Relaxed point defects in CdAl4As4Se (R3m)

Each is one defect in a periodic cell, named by the atoms that it adds and removes. Nearby atoms may have rearranged, and its site needn't be the most stable one. Unless it was free, the lattice is the bulk crystal's, which may come from another functional.

One Se vacancy (Al28As28Cd7Se6, charge +2), relaxed in r2SCAN:
69
Lattice="-8.1004 -7.0151 0 2.0251 -10.5227 0 0 -2.3384 16.7838" pbc="T T T"
Cd -1.949 -10.469 0.024
Cd -2.094 -3.487 0.024
Cd -0.003 -0.095 0.023
Cd -3.784 -14.196 0.171
Cd -6.058 -10.217 0.18
Cd -0.279 -7.148 0.178
As -6.076 -17.558 2.591
As -2.017 -10.508 2.592
As -4.059 -7.018 2.565
As -2.05 -3.503 2.593
As -4.067 -14.027 2.672
As -6.079 -10.534 2.681
As 0.002 -7.008 2.677
Al -6.076 -15.241 3.396
Al -4.016 -11.678 3.397
Al 0 -11.694 3.383
Al -6.066 -8.17 3.408
Al -2.045 -8.187 3.404
Al -4.042 -4.699 3.398
Al -0.034 -4.66 3.398
As -0.003 -11.689 5.84
As -6.081 -15.204 5.853
As -4.047 -11.686 5.853
As -6.078 -8.178 5.862
As -2.037 -8.179 5.859
As -4.056 -4.678 5.853
As -0.012 -4.673 5.852
Al -4.047 -16.369 6.638
Al -6.073 -12.86 6.614
Al -2.015 -12.862 6.625
Al -4.05 -9.353 6.641
Al -0.004 -9.357 6.627
Al -2.028 -5.844 6.635
Al -0.002 -2.337 6.625
As -4.048 -16.369 9.105
As -6.075 -12.858 9.09
As -2.01 -12.853 9.092
As -4.052 -9.352 9.104
As -0.005 -9.354 9.097
As -2.039 -5.836 9.1
As -0.002 -2.353 9.092
Al -6.072 -17.558 9.835
Al -4.029 -14.021 9.837
Al -0.009 -7.009 9.836
Al -6.068 -10.523 9.873
Al -2.026 -10.524 9.875
Al -4.043 -7.022 9.88
Al -2.019 -3.508 9.893
As -6.078 -17.581 12.34
As -4.012 -14.01 12.341
As -0.036 -6.994 12.343
As -6.082 -10.506 12.354
As -2.038 -10.538 12.355
As -4.034 -7.021 12.36
As -2.026 -3.507 12.378
Al -6.069 -15.203 12.616
Al -2.003 -15.229 13.137
Al -4.073 -11.676 13.128
Al -0.024 -11.693 13.135
Al -6.041 -8.175 13.132
Al -2.024 -8.223 13.13
Al 0.02 -4.657 13.133
Se -2.096 -15.143 15.541
Se -4.045 -11.753 15.532
Se 0.089 -11.634 15.538
Se -6.135 -8.162 15.536
Se -2.005 -8.168 15.535
Se 0.001 -4.785 15.537
Cd -4.07 -9.369 16.753

One Se vacancy (Al28As28Cd7Se6, charge -2), loosely relaxed in r2SCAN:
69
Lattice="-8.1004 -7.0151 0 2.0251 -10.5227 0 0 -2.3384 16.7838" pbc="T T T"
Cd -6.298 -11.114 0.04
Cd 0.419 -6.544 0.04
As -4.093 -14.004 2.336
As -6.079 -17.511 2.587
As -6.1 -10.503 2.625
As -2.056 -10.512 2.579
As -4.076 -7.003 2.589
As -0.032 -7.026 2.625
As -2.047 -3.506 2.58
Al -6.029 -15.137 3.329
Al -4.083 -11.757 3.317
Al -0.003 -11.678 3.324
Al -4.141 -4.62 3.29
Al -6.087 -8.186 3.367
Al -2.042 -8.181 3.372
Al -0.004 -4.694 3.382
As -6.055 -15.201 5.835
As -4.041 -11.707 5.828
As 0.016 -11.682 5.816
As -4.047 -4.674 5.81
As -6.068 -8.187 5.856
As -2.036 -8.191 5.862
As -0.01 -4.69 5.86
Al -4.025 -16.371 6.64
Al -6.064 -12.871 6.642
Al -1.995 -12.862 6.612
Al 0.017 -9.349 6.634
Al 0.011 -2.357 6.627
Al -4.043 -9.379 6.651
Al -2.025 -5.854 6.658
As -4.011 -16.387 9.107
As -6.047 -12.879 9.12
As -1.966 -12.868 9.082
As -4.028 -9.375 9.137
As 0.026 -9.373 9.117
As 0.025 -2.38 9.092
As -1.989 -5.873 9.154
Al -6.038 -17.586 9.877
Al -3.984 -14.035 9.872
Al -1.991 -10.551 9.942
Al -6.046 -10.548 9.942
Al -1.986 -3.528 9.95
Al 0.06 -7.054 9.99
Al -4.015 -7.035 9.957
As -6.033 -17.604 12.3
As -3.972 -14.031 12.296
As -6.047 -10.554 12.415
As -2.002 -10.552 12.423
As -4.006 -7.032 12.429
As -1.967 -3.521 12.432
As 0.113 -7.09 12.48
Al -1.988 -15.186 13.205
Al -4.028 -11.751 13.211
Al 0.069 -11.685 13.216
Al -6.054 -8.213 13.208
Al -1.965 -8.209 13.238
Al 0.046 -4.736 13.237
Al -5.856 -15.325 13.266
Se -2.204 -15.123 15.59
Se -4.279 -11.853 15.612
Se 0.077 -11.441 15.616
Se -2.006 -8.29 15.635
Se -6.096 -7.983 15.591
Se -0.023 -4.729 15.631
Cd -4.944 -15.821 15.696
Cd -1.993 -12.708 16.751
Cd -4.167 -9.433 16.77
Cd -8.068 -9.339 16.766
Cd -2.203 -5.872 16.757

One Se vacancy (Al28As28Cd7Se6, charge -1, atomic moments summing to 0.4 μB), loosely relaxed in r2SCAN:
69
Lattice="-8.1004 -7.0151 0 2.0251 -10.5227 0 0 -2.3384 16.7838" pbc="T T T"
As -4.101 -14.002 2.307
As -6.087 -17.521 2.584
As -6.108 -10.523 2.575
As -2.055 -10.514 2.578
As -4.079 -7.004 2.579
As -0.02 -7.01 2.577
As -2.049 -3.502 2.576
Al -6.04 -15.149 3.31
Al -4.084 -11.748 3.304
Al -0.01 -11.682 3.339
Al -6.091 -8.193 3.347
Al -2.038 -8.177 3.348
Al -4.13 -4.629 3.276
Al -0.011 -4.688 3.376
As -6.06 -15.195 5.813
As -4.049 -11.706 5.81
As 0 -11.687 5.829
As -6.073 -8.191 5.837
As -2.027 -8.184 5.838
As -4.064 -4.669 5.797
As -0.012 -4.679 5.855
Al -4.037 -16.372 6.63
Al -6.067 -12.869 6.635
Al -2.016 -12.867 6.627
Al -4.042 -9.373 6.628
Al 0.017 -9.348 6.626
Al -2.032 -5.848 6.64
Al 0.005 -2.343 6.637
As -4.02 -16.382 9.107
As -6.058 -12.871 9.115
As -1.996 -12.874 9.107
As -4.032 -9.368 9.116
As 0.016 -9.364 9.113
As -1.993 -5.86 9.139
As 0.019 -2.351 9.113
Al -6.046 -17.549 9.904
Al -4.02 -14.044 9.903
Al -6.05 -10.537 9.929
Al -2.001 -10.544 9.932
Al -4.015 -7.03 9.935
Al -1.994 -3.52 9.941
Al 0.052 -7.046 9.972
As -6.033 -17.576 12.362
As -3.991 -14.038 12.359
As -6.047 -10.548 12.405
As -1.999 -10.549 12.415
As -4.008 -7.029 12.413
As -1.974 -3.52 12.426
As 0.095 -7.077 12.474
Al -1.983 -15.195 13.197
Al -4.025 -11.73 13.21
Al 0.058 -11.693 13.215
Al -6.045 -8.214 13.196
Al -1.972 -8.207 13.217
Al 0.044 -4.727 13.218
Al -5.904 -15.291 13.333
Se -2.194 -15.133 15.588
Se -4.25 -11.805 15.612
Se 0.082 -11.509 15.619
Se -1.96 -8.276 15.62
Se -6.101 -8.007 15.585
Se 0.001 -4.772 15.618
Cd -4.814 -15.908 16.113
Cd -6.223 -13.407 16.761
Cd -2.006 -12.721 16.762
Cd -8.054 -9.392 16.773
Cd -4.124 -9.385 16.771
Cd 0.409 -8.991 16.765
Cd -2.188 -5.868 16.764

One As vacancy (Al28As27Cd7Se7, charge +3), relaxed in r2SCAN:
69
Lattice="-8.1004 -7.0151 0 2.0251 -10.5227 0 0 -2.3384 16.7838" pbc="T T T"
As -3.999 -14.038 2.544
As -6.111 -10.563 2.556
As -2.068 -10.487 2.557
As -3.996 -6.999 2.561
As -0.018 -6.989 2.557
As -2.04 -3.55 2.552
Al -4.062 -11.703 3.389
Al -1.985 -8.176 3.438
Al -4.044 -4.705 3.437
Al -0.026 -4.661 3.441
Al -6.059 -14.644 3.582
Al -0.497 -11.974 3.583
Al -5.584 -8.467 3.585
As -4.055 -11.69 5.847
As -6.076 -15.211 5.895
As 0.008 -11.677 5.89
As -6.107 -8.172 5.893
As -2.045 -8.172 5.869
As -4.04 -4.662 5.868
As -0.003 -4.697 5.869
Al -4.011 -16.347 6.672
Al -2.04 -12.862 6.696
Al -6.064 -12.845 6.699
Al -4.044 -9.367 6.685
Al -0.035 -9.331 6.668
Al -2.025 -5.843 6.684
Al -0.006 -2.386 6.671
As -4.052 -16.367 9.112
As -6.077 -12.856 9.134
As -2.028 -12.859 9.132
As -4.064 -9.353 9.121
As -0.003 -9.359 9.107
As -2.023 -5.838 9.121
As 0 -2.336 9.114
Al -6.07 -17.541 9.896
Al -4.048 -14.034 9.902
Al -6.079 -10.523 9.92
Al -2.028 -10.519 9.89
Al -4.04 -7.011 9.885
Al 0 -7.026 9.887
Al -2.015 -3.506 9.909
As -2.046 -10.51 12.347
As -4.026 -7 12.342
As 0.002 -7.05 12.344
As -6.071 -17.547 12.369
As -4.046 -14.034 12.359
As -6.084 -10.521 12.39
As -2.014 -3.501 12.378
Al -6.059 -15.209 13.106
Al -2.014 -15.196 13.108
Al -4.048 -11.702 13.107
Al -0.025 -11.672 13.093
Al -6.031 -8.166 13.092
Al -2.02 -8.188 13.13
Al 0.005 -4.729 13.092
Se -6.071 -15.167 15.52
Se -2.043 -15.217 15.522
Se -4.011 -11.715 15.522
Se -0.113 -11.595 15.528
Se -2.025 -8.195 15.545
Se -5.924 -8.121 15.524
Se -0.009 -4.847 15.525
Cd 0.012 -2.352 15.853
Cd -4.098 -16.318 16.745
Cd -2.025 -12.938 16.755
Cd -5.988 -12.844 16.758
Cd -3.986 -9.438 16.761
Cd 0.04 -9.261 16.757
Cd -2.113 -5.876 16.753

One As vacancy (Al28As27Cd7Se7, charge -3), relaxed in r2SCAN:
69
Lattice="-8.1004 -7.0151 0 2.0251 -10.5227 0 0 -2.3384 16.7838" pbc="T T T"
Cd -4.089 -14.17 0.038
Cd -6.135 -10.49 0.005
Cd 0.005 -7.16 0.047
Cd -1.946 -3.454 0.01
Cd 0.005 -0.28 0.94
As -3.967 -6.882 2.547
As -4.233 -14.202 2.624
As -2.146 -10.526 2.565
As -6.13 -10.333 2.592
As 0.136 -7.138 2.629
As -1.954 -3.261 2.597
Al 0.186 -11.188 3.206
Al -6.246 -7.699 3.232
Al -4.191 -11.734 3.287
Al -2.007 -8.153 3.28
Al 0.008 -4.674 3.267
Al -4.019 -4.526 3.285
Al -6.083 -16.085 3.407
As -6.077 -15.23 5.844
As -4.066 -11.696 5.793
As 0.002 -11.655 5.766
As -6.053 -8.158 5.78
As -2.014 -8.182 5.801
As -4.05 -4.654 5.805
As 0.004 -4.663 5.789
Al -4.045 -16.372 6.627
Al -6.078 -12.887 6.579
Al -2.002 -12.839 6.575
Al 0.016 -9.363 6.637
Al -4.047 -9.346 6.573
Al -2.016 -5.839 6.576
Al 0.013 -2.301 6.559
As -4.028 -16.37 9.112
As -6.069 -12.862 9.072
As -2.024 -12.856 9.073
As -4.033 -9.355 9.074
As -0.003 -9.361 9.113
As -2.016 -5.847 9.07
As 0.007 -2.333 9.061
Al -6.059 -17.542 9.9
Al -4.038 -14.03 9.896
Al -6.058 -10.522 9.873
Al -2.016 -10.531 9.91
Al -4.026 -7.026 9.903
Al 0.015 -7.021 9.882
Al -2.016 -3.507 9.875
As -6.074 -10.527 12.337
As 0.009 -7.032 12.344
As -2.027 -3.515 12.343
As -6.071 -17.55 12.366
As -4.047 -14.034 12.368
As -2.024 -10.532 12.378
As -4.04 -7.029 12.375
Al -6.066 -15.217 13.174
Al -2.011 -15.213 13.172
Al -4.053 -11.693 13.171
Al 0.005 -11.707 13.209
Al -6.065 -8.2 13.21
Al -2.004 -8.192 13.174
Al 0.009 -4.7 13.156
Se -4.035 -11.678 15.549
Se 0.007 -4.577 15.502
Se -2.07 -15.25 15.557
Se -6.086 -15.199 15.554
Se 0.143 -11.813 15.564
Se -6.251 -8.31 15.566
Se -1.982 -8.181 15.557
Cd -1.958 -12.845 16.768
Cd -4.113 -9.266 16.752

One As vacancy (Al28As27Cd7Se7, charge +1), relaxed in r2SCAN:
69
Lattice="-8.1004 -7.0151 0 2.0251 -10.5227 0 0 -2.3384 16.7838" pbc="T T T"
Cd 1.947 -10.507 1.14
As -4.037 -14.055 2.474
As -6.101 -10.562 2.484
As -2.048 -10.528 2.503
As -4.008 -6.964 2.493
As -0.017 -7.016 2.494
As -2.004 -3.526 2.487
Al -0.154 -11.785 3.346
Al -4.072 -11.715 3.326
Al -6.077 -14.984 3.367
Al -5.817 -8.323 3.387
Al -2.014 -8.197 3.351
Al -4.044 -4.659 3.356
Al -0.005 -4.673 3.362
As -6.076 -15.224 5.796
As -4.06 -11.697 5.792
As 0.028 -11.67 5.781
As -6.096 -8.174 5.8
As -2.038 -8.18 5.816
As -4.042 -4.662 5.813
As -0.009 -4.691 5.817
Al -4.028 -16.358 6.62
Al -6.073 -12.863 6.62
Al -2.018 -12.85 6.606
Al -4.041 -9.369 6.626
Al -0.011 -9.343 6.63
Al -2.03 -5.851 6.644
Al 0 -2.361 6.619
As -4.055 -16.371 9.082
As -6.077 -12.862 9.082
As -2.01 -12.852 9.071
As -4.053 -9.36 9.096
As 0.004 -9.341 9.096
As -2.041 -5.849 9.109
As 0.001 -2.337 9.081
Al -6.071 -17.545 9.905
Al -4.037 -14.027 9.874
Al -6.075 -10.527 9.905
Al -2.004 -10.528 9.906
Al -4.064 -7.029 9.918
Al 0.002 -7 9.913
Al -2.013 -3.508 9.907
As -4.042 -14.03 12.339
As -6.074 -17.55 12.379
As -6.077 -10.524 12.377
As -1.993 -10.534 12.384
As -4.079 -7.04 12.396
As 0.001 -6.988 12.387
As -2.016 -3.508 12.38
Al -6.067 -15.203 13.119
Al -2.016 -15.21 13.128
Al -4.034 -11.692 13.127
Al -2.015 -8.188 13.128
Al 0.033 -11.715 13.239
Al -6.097 -8.209 13.246
Al 0.011 -4.656 13.236
Se -6.083 -15.173 15.517
Se -2.041 -15.223 15.527
Se -4.018 -11.672 15.528
Se -2.012 -8.181 15.529
Se 0.009 -4.415 15.647
Se 0.205 -11.832 15.66
Se -6.318 -8.331 15.662
Cd -4.063 -16.456 16.639
Cd -6.122 -12.812 16.646
Cd -1.974 -12.844 16.674
Cd 0.005 -9.441 16.659
Cd -4.113 -9.28 16.66
Cd -1.938 -5.81 16.651

One As vacancy (Al28As27Cd7Se7, charge -1), relaxed in r2SCAN:
69
Lattice="-8.1004 -7.0151 0 2.0251 -10.5227 0 0 -2.3384 16.7838" pbc="T T T"
Cd -1.935 -3.437 0.004
Cd -7.556 -7.344 1.11
As -6.042 -10.601 2.509
As -0.068 -6.984 2.532
As -3.945 -6.886 2.507
As -4.244 -14.279 2.588
As -2.131 -10.56 2.554
As -1.968 -3.201 2.597
Al -5.941 -8.208 3.107
Al -4.12 -11.878 3.32
Al -2.056 -8.19 3.308
Al -0.043 -4.608 3.304
Al -4.029 -4.548 3.314
Al -6.447 -15.57 3.36
Al 0.114 -11.187 3.36
As -6.134 -8.141 5.645
As -6.143 -15.215 5.824
As -4.09 -11.701 5.796
As -0.023 -11.625 5.829
As -2.056 -8.17 5.805
As -0.032 -4.651 5.792
As -4.072 -4.638 5.804
Al -4.097 -9.336 6.54
Al -4.079 -16.359 6.567
Al -6.114 -12.863 6.587
Al -2.036 -12.83 6.605
Al -2.048 -5.828 6.6
Al -0.019 -2.302 6.57
Al -0.04 -9.332 6.697
As -4.068 -9.348 9.045
As -4.063 -16.369 9.058
As -6.09 -12.856 9.069
As -2.03 -12.847 9.086
As -2.039 -5.834 9.085
As -0.003 -2.326 9.059
As -0.02 -9.333 9.154
Al -6.076 -17.541 9.905
Al -4.053 -14.03 9.875
Al -6.077 -10.519 9.881
Al -2.035 -10.521 9.918
Al -4.061 -7.019 9.884
Al -0.004 -6.987 9.918
Al -2.021 -3.497 9.899
As -4.041 -14.037 12.349
As -6.07 -17.557 12.375
As -6.067 -10.526 12.355
As -2.003 -10.528 12.401
As -4.058 -7.032 12.364
As 0.014 -6.993 12.387
As -2.014 -3.51 12.378
Al -6.058 -15.217 13.146
Al -2.011 -15.218 13.159
Al -4.035 -11.697 13.155
Al -6.07 -8.207 13.215
Al -2.006 -8.177 13.154
Al 0.022 -4.663 13.224
Al 0.03 -11.716 13.263
Se -6.065 -15.238 15.53
Se -3.994 -11.691 15.546
Se -1.954 -8.139 15.544
Se -2.05 -15.25 15.554
Se 0.247 -11.874 15.649
Se -6.217 -8.312 15.601
Se 0.039 -4.501 15.613
Cd -6.087 -12.884 16.693
Cd -1.924 -12.857 16.744
Cd 0.006 -9.507 16.724
Cd -4.035 -9.28 16.693
Cd -4.055 -16.488 16.782

One As vacancy (Al28As27Cd7Se7, charge -2, atomic moments summing to 0.4 μB), loosely relaxed in r2SCAN:
69
Lattice="-8.1004 -7.0151 0 2.0251 -10.5227 0 0 -2.3384 16.7838" pbc="T T T"
Cd -4.083 -14.176 0.001
Cd -1.924 -3.422 0
Cd -7.878 -7.353 1.207
As -6.05 -10.507 2.542
As -3.939 -6.902 2.518
As -4.232 -14.261 2.599
As -2.128 -10.555 2.556
As 0.018 -7.037 2.565
As -1.958 -3.237 2.597
Al -6.052 -8.046 3.143
Al -4.133 -11.838 3.304
Al 0.169 -11.172 3.253
Al -2.027 -8.188 3.294
Al -4.016 -4.562 3.301
Al -0.01 -4.631 3.286
Al -6.342 -15.695 3.404
As -6.086 -8.152 5.702
As -4.066 -11.701 5.794
As 0.007 -11.635 5.768
As -2.028 -8.18 5.801
As -0.007 -4.657 5.79
As -4.051 -4.646 5.802
As -6.109 -15.203 5.86
Al -4.055 -16.366 6.584
Al -6.087 -12.858 6.598
Al -2.002 -12.831 6.581
Al -4.068 -9.341 6.554
Al -2.026 -5.837 6.587
Al 0.003 -2.3 6.563
Al -0.009 -9.353 6.668
As -4.048 -16.372 9.073
As -6.079 -12.854 9.079
As -2.023 -12.851 9.072
As -4.053 -9.353 9.057
As -0.012 -9.346 9.132
As -2.03 -5.842 9.076
As 0.002 -2.327 9.057
Al -6.068 -17.541 9.905
Al -4.044 -14.032 9.879
Al -6.07 -10.516 9.883
Al -2.028 -10.526 9.911
Al -4.048 -7.024 9.893
Al 0.004 -7.004 9.901
Al -2.018 -3.502 9.887
As -6.077 -10.524 12.349
As -6.075 -17.554 12.372
As -4.048 -14.033 12.353
As -2.022 -10.527 12.384
As -4.059 -7.031 12.371
As 0.004 -7.014 12.364
As -2.026 -3.512 12.359
Al -6.067 -15.217 13.156
Al -2.017 -15.214 13.167
Al -4.05 -11.693 13.165
Al 0.007 -11.708 13.235
Al -6.076 -8.204 13.23
Al -2.013 -8.182 13.165
Al 0.01 -4.684 13.195
Se -6.078 -15.207 15.541
Se -2.067 -15.253 15.558
Se 0.213 -11.853 15.601
Se -4.005 -11.683 15.55
Se -6.277 -8.338 15.599
Se -1.975 -8.148 15.554
Se 0.023 -4.493 15.555
Cd -6.124 -12.833 16.726
Cd -4.09 -9.265 16.711
Cd -1.924 -12.85 16.752
Cd 0.003 -9.508 16.751

One Cd vacancy (Al28As28Cd6Se7, charge -2), relaxed in r2SCAN:
69
Lattice="-8.1004 -7.0151 0 2.0251 -10.5227 0 0 -2.3384 16.7838" pbc="T T T"
As -6.077 -17.54 2.348
As -4.069 -14.043 2.569
As -6.078 -10.508 2.564
As -2.012 -10.532 2.569
As -4.067 -7.017 2.568
As 0.005 -7.03 2.562
As -2.022 -3.498 2.566
Al -6.074 -15.31 3.311
Al -4.047 -11.697 3.313
Al 0.096 -11.649 3.311
Al -2.026 -8.19 3.326
Al -6.16 -8.136 3.31
Al -4.045 -4.677 3.326
Al 0.007 -4.687 3.321
As -6.081 -15.202 5.816
As -4.054 -11.691 5.813
As 0.002 -11.69 5.816
As -6.08 -8.18 5.816
As -2.028 -8.185 5.825
As -4.055 -4.673 5.825
As -0.003 -4.676 5.822
Al -4.053 -16.372 6.627
Al -6.071 -12.869 6.617
Al -2.017 -12.856 6.618
Al -4.053 -9.354 6.621
Al 0.008 -9.36 6.629
Al -2.023 -5.848 6.626
Al 0.006 -2.335 6.628
As -4.051 -16.368 9.107
As -6.076 -12.862 9.1
As -2.023 -12.858 9.101
As -4.05 -9.354 9.105
As 0.001 -9.347 9.11
As -2.031 -5.846 9.108
As -0.003 -2.337 9.107
Al -6.07 -17.54 9.932
Al -4.043 -14.031 9.919
Al -6.07 -10.526 9.925
Al -2.014 -10.524 9.926
Al -4.049 -7.021 9.932
Al 0.004 -7.011 9.931
Al -2.02 -3.51 9.931
As -6.073 -17.545 12.391
As -4.051 -14.029 12.385
As -6.076 -10.524 12.384
As -2.02 -10.527 12.395
As -4.055 -7.022 12.401
As 0.001 -7.009 12.399
As -2.023 -3.508 12.391
Al -6.072 -15.213 13.189
Al -2.013 -15.202 13.19
Al -4.049 -11.688 13.194
Al -2.017 -8.189 13.193
Al 0.003 -11.696 13.256
Al -6.067 -8.191 13.26
Al 0.008 -4.682 13.257
Se -6.088 -15.16 15.575
Se -2.063 -15.234 15.576
Se 0.235 -11.839 15.595
Se -4.003 -11.686 15.582
Se -6.322 -8.332 15.598
Se -2.022 -8.178 15.583
Se 0.001 -4.404 15.594
Cd -4.088 -16.525 16.745
Cd -6.175 -12.762 16.739
Cd -1.888 -12.822 16.746
Cd 0.005 -9.508 16.734
Cd -4.177 -9.27 16.743
Cd -1.901 -5.765 16.738

One Cd vacancy (Al28As28Cd6Se7, charge -1, atomic moments summing to 0.5 μB), loosely relaxed in r2SCAN:
69
Lattice="-8.1004 -7.0151 0 2.0251 -10.5227 0 0 -2.3384 16.7838" pbc="T T T"
As -4.043 -14.033 2.536
As -6.087 -10.536 2.528
As -2.043 -10.519 2.533
As -4.043 -7.023 2.525
As -0.007 -7.004 2.535
As -2.04 -3.518 2.523
As -6.084 -17.545 2.767
Al -4.056 -11.699 3.315
Al -0.065 -11.736 3.339
Al -6.017 -8.223 3.343
Al -2.011 -8.184 3.332
Al -4.049 -4.695 3.328
Al -0.006 -4.671 3.333
Al -6.073 -15.152 3.357
As -6.077 -15.187 5.845
As -4.057 -11.685 5.805
As -0.009 -11.691 5.829
As -6.074 -8.179 5.836
As -2.029 -8.176 5.818
As -4.052 -4.671 5.817
As -0.001 -4.675 5.821
Al -4.041 -16.364 6.64
Al -6.069 -12.85 6.645
Al -2.037 -12.862 6.637
Al -4.036 -9.357 6.635
Al -0.001 -9.353 6.63
Al -2.021 -5.843 6.634
Al 0.003 -2.342 6.629
As -4.053 -16.369 9.11
As -6.078 -12.855 9.114
As -2.026 -12.859 9.108
As -4.055 -9.352 9.106
As -0.003 -9.356 9.098
As -2.027 -5.842 9.104
As -0.005 -2.337 9.102
Al -6.073 -17.542 9.933
Al -4.047 -14.032 9.922
Al -6.073 -10.52 9.934
Al -2.021 -10.524 9.923
Al -4.044 -7.018 9.924
Al 0.002 -7.021 9.917
Al -2.021 -3.51 9.934
As -6.076 -17.558 12.394
As -4.051 -14.032 12.385
As -6.093 -10.514 12.393
As -2.023 -10.53 12.383
As -4.059 -7.024 12.384
As -0.001 -7.012 12.376
As -2.015 -3.503 12.393
Al -6.076 -15.216 13.168
Al -2.01 -15.207 13.171
Al -4.055 -11.685 13.171
Al -2.019 -8.19 13.169
Al 0.004 -4.692 13.248
Al -0.001 -11.697 13.256
Al -6.069 -8.188 13.264
Se -6.086 -15.168 15.556
Se -2.047 -15.237 15.559
Se 0.217 -11.83 15.6
Se -4.006 -11.692 15.558
Se -6.286 -8.315 15.608
Se -2.004 -8.176 15.558
Se 0.013 -4.413 15.586
Cd -4.094 -16.497 16.711
Cd -1.895 -12.851 16.707
Cd -6.155 -12.765 16.699
Cd 0.013 -9.498 16.705
Cd -4.142 -9.286 16.693
Cd -1.893 -5.765 16.695

One Al vacancy (Al27As28Cd7Se7, charge -3), relaxed in r2SCAN:
69
Lattice="-8.1004 -7.0151 0 2.0251 -10.5227 0 0 -2.3384 16.7838" pbc="T T T"
Cd -6.078 -10.509 0.003
Cd -2.03 -10.534 0.002
As -6.081 -17.536 2.59
As -4.06 -14.031 2.589
As -6.08 -10.513 2.593
As -2.031 -10.526 2.592
As -4.061 -7.014 2.587
As -0.001 -7.022 2.58
As -2.025 -3.499 2.579
Al -6.075 -15.206 3.421
Al -4.051 -11.695 3.399
Al 0.005 -11.691 3.417
Al -6.078 -8.18 3.422
Al -2.027 -8.184 3.388
Al -4.043 -4.674 3.387
Al 0.002 -4.686 3.385
As -2.036 -8.183 5.837
As -4.051 -4.669 5.837
As -0.001 -4.677 5.835
As -6.079 -15.219 5.874
As -4.057 -11.69 5.858
As 0.012 -11.678 5.869
As -6.101 -8.168 5.873
Al -6.08 -12.882 6.675
Al -2.004 -12.856 6.671
Al -4.066 -9.338 6.671
Al -2.021 -5.846 6.664
Al -4.025 -16.355 6.774
Al -0.02 -9.343 6.766
Al 0.001 -2.363 6.77
As -6.05 -12.896 9.129
As -2.008 -12.816 9.124
As -4.104 -9.351 9.124
As -2.022 -5.845 9.12
As -4.172 -16.441 9.174
As 0.116 -9.426 9.167
As -0.006 -2.182 9.167
Al -3.988 -14.126 9.82
Al -6.187 -10.521 9.819
Al -1.976 -10.429 9.821
Al -0.006 -7.108 9.82
Al -4.115 -6.955 9.822
Al -1.933 -3.474 9.815
As -6.072 -17.536 12.188
As -4.058 -14.036 12.336
As -6.076 -10.51 12.335
As -2.014 -10.527 12.336
As -4.063 -7.02 12.337
As 0.016 -7.026 12.336
As -2.021 -3.492 12.333
Al -6.063 -15.306 13.095
Al -2.014 -15.199 13.093
Al -4.044 -11.695 13.093
Al 0.097 -11.642 13.09
Al -2.02 -8.185 13.092
Al -6.157 -8.135 13.093
Al 0.008 -4.683 13.09
Se -6.074 -15.174 15.545
Se -2.033 -15.206 15.531
Se -4.049 -11.69 15.531
Se -0.019 -11.704 15.54
Se -6.058 -8.194 15.544
Se -2.013 -8.183 15.529
Se 0 -4.664 15.528
Cd -6.075 -19.857 16.778
Cd -4.068 -16.38 16.777
Cd -4.036 -9.355 16.782
Cd 0.02 -9.368 16.77
Cd -2.021 -5.843 16.771

One Al vacancy (Al27As28Cd7Se7, charge -2, atomic moments summing to 0.5 μB), relaxed in r2SCAN:
69
Lattice="-8.1004 -7.0151 0 2.0251 -10.5227 0 0 -2.3384 16.7838" pbc="T T T"
Cd -2.029 -10.531 0.003
As -6.087 -17.535 2.585
As -4.063 -14.031 2.589
As -6.082 -10.518 2.585
As -2.037 -10.521 2.591
As -4.059 -7.012 2.58
As -0.007 -7.019 2.583
As -2.029 -3.498 2.579
Al -6.08 -15.204 3.402
Al -4.054 -11.695 3.386
Al -0.004 -11.69 3.396
Al -6.078 -8.182 3.378
Al -2.03 -8.181 3.381
Al -4.048 -4.675 3.372
Al -0.001 -4.682 3.371
As -6.09 -8.174 5.834
As -2.039 -8.175 5.837
As -4.06 -4.67 5.832
As -0.006 -4.675 5.832
As -6.098 -15.215 5.862
As -4.062 -11.687 5.853
As -0.009 -11.671 5.855
Al -4.049 -16.37 6.696
Al -6.081 -12.877 6.661
Al -2.019 -12.861 6.66
Al -4.06 -9.339 6.658
Al -2.029 -5.838 6.655
Al -0.002 -2.336 6.676
Al -0.033 -9.341 6.758
As -4.102 -16.449 9.12
As -6.083 -12.892 9.122
As -2.044 -12.839 9.121
As -4.065 -9.347 9.118
As -1.993 -5.801 9.117
As 0.023 -2.271 9.104
As 0.135 -9.455 9.163
Al -1.967 -10.443 9.847
Al -4.053 -14.111 9.873
Al -6.111 -10.514 9.872
Al -0.018 -7.124 9.852
Al -4.068 -6.974 9.862
Al -1.99 -3.436 9.883
As -6.061 -17.537 12.182
As -2.009 -10.528 12.348
As -4.068 -14.043 12.361
As -6.07 -10.502 12.359
As -4.06 -7.019 12.355
As 0.018 -7.031 12.351
As -2.017 -3.474 12.367
Al -6.07 -15.318 13.12
Al -2.013 -15.197 13.111
Al -4.037 -11.693 13.111
Al 0.106 -11.622 13.115
Al -2.017 -8.188 13.113
Al -6.158 -8.126 13.121
Al 0.011 -4.687 13.104
Se -2.031 -15.203 15.535
Se -4.049 -11.693 15.535
Se -0.018 -11.698 15.55
Se -2.012 -8.182 15.537
Se -0.001 -4.664 15.529
Se -6.074 -15.178 15.553
Se -6.054 -8.194 15.555
Cd -6.076 -19.857 16.777
Cd -4.063 -16.379 16.781
Cd -6.08 -12.85 16.781
Cd -4.031 -9.356 16.78
Cd 0.018 -9.364 16.779
Cd -2.021 -5.842 16.774
